Relaxed structures: PbO on BiOI

In the stack, the two sheets are strained by up to about 3% to share a cell.

The stack (Bi10I10O20Pb10), relaxed in r2SCAN+rVV10:
50
Lattice="8.8621 0 0 0 8.8621 0 0 0 26.4339" pbc="T T F"
I 4.431 0 6.981
I 0.887 1.772 6.981
I 6.203 3.545 6.981
I 2.659 5.318 6.981
I 7.976 7.09 6.981
Bi 7.091 0.886 8.847
Bi 3.546 2.66 8.847
Bi 0 4.432 8.846
Bi 5.317 6.202 8.847
Bi 1.771 7.977 8.847
O 0.001 0 10.08
O 2.659 0.885 10.081
O 5.316 1.772 10.079
O 7.976 2.657 10.074
O 1.774 3.544 10.077
O 4.43 4.432 10.079
O 7.089 5.319 10.073
O 0.888 6.205 10.076
O 3.546 7.09 10.081
O 6.203 7.978 10.08
Bi 4.432 0.001 11.306
Bi 0.886 1.774 11.309
Bi 6.206 3.545 11.313
Bi 2.659 5.318 11.308
Bi 7.975 7.088 11.31
I 8.855 4.427 13.143
I 7.089 0.897 13.181
I 3.54 2.663 13.191
I 5.332 6.203 13.18
I 1.771 7.967 13.195
Pb 2.08 1.058 17.014
Pb 5.63 2.831 17.011
Pb 0.315 4.603 17.036
Pb 3.848 6.373 17.018
Pb 7.401 8.138 17.016
O 0.309 0.168 18.218
O 6.514 1.054 18.213
O 3.857 1.944 18.214
O 1.199 2.824 18.231
O 7.397 3.713 18.226
O 4.741 4.599 18.217
O 2.085 5.49 18.236
O 8.284 6.375 18.233
O 5.623 7.256 18.219
O 2.966 8.15 18.22
Pb 4.741 0.172 19.419
Pb 8.284 1.938 19.424
Pb 2.974 3.712 19.427
Pb 6.51 5.486 19.426
Pb 1.196 7.265 19.429
